Relaxed crystal structures

URhSi (Pnma), no spin, relaxed in r2SCAN:
{"group": "Pnma", "cell": {"a": 7.47, "b": 3.726, "c": 7.14}, "sites": [["U", "4c", 0.0031, 0.25, 0.1296], ["Rh", "4c", 0.1271, 0.25, 0.5775], ["Si", "4c", 0.2994, 0.25, 0.8762]]}

UNiSi (Pnma), relaxed in r2SCAN:
{"group": "Pnma", "cell": {"a": 7.078, "b": 4.2, "c": 6.778}, "sites": [["U", "4c", -0.025, 0.25, 0.1851], ["Ni", "4c", 0.1744, 0.25, 0.5856], ["Si", "4c", 0.3176, 0.25, 0.9041]]}

UIrSi (Pnma), relaxed in PBEsol:
{"group": "Pnma", "cell": {"a": 7.364, "b": 3.768, "c": 7.09}, "sites": [["U", "4c", 0.002, 0.25, 0.132], ["Ir", "4c", 0.1288, 0.25, 0.5766], ["Si", "4c", 0.298, 0.25, 0.8748]]}

UCoSi (Pnma), relaxed in r2SCAN:
{"group": "Pnma", "cell": {"a": 7.111, "b": 4.233, "c": 6.592}, "sites": [["U", "4c", -0.0265, 0.25, 0.1771], ["Co", "4c", 0.1432, 0.25, 0.5658], ["Si", "4c", 0.3071, 0.25, 0.8895]]}

NpCoSi (Pnma), relaxed in r2SCAN:
{"group": "Pnma", "cell": {"a": 7.15, "b": 4.227, "c": 6.565}, "sites": [["Np", "4c", -0.0234, 0.25, 0.1786], ["Co", "4c", 0.1389, 0.25, 0.5721], ["Si", "4c", 0.3077, 0.25, 0.8912]]}

NpOsSi (Pnma), relaxed in r2SCAN:
{"group": "Pnma", "cell": {"a": 7.222, "b": 4.321, "c": 6.862}, "sites": [["Np", "4c", -0.0207, 0.25, 0.1728], ["Os", "4c", 0.1435, 0.25, 0.5706], ["Si", "4c", 0.3046, 0.25, 0.8885]]}

NpFeSi (Pnma), relaxed in r2SCAN:
{"group": "Pnma", "cell": {"a": 7.173, "b": 4.312, "c": 6.554}, "sites": [["Np", "4c", -0.0234, 0.25, 0.1776], ["Fe", "4c", 0.1471, 0.25, 0.5603], ["Si", "4c", 0.3097, 0.25, 0.8871]]}
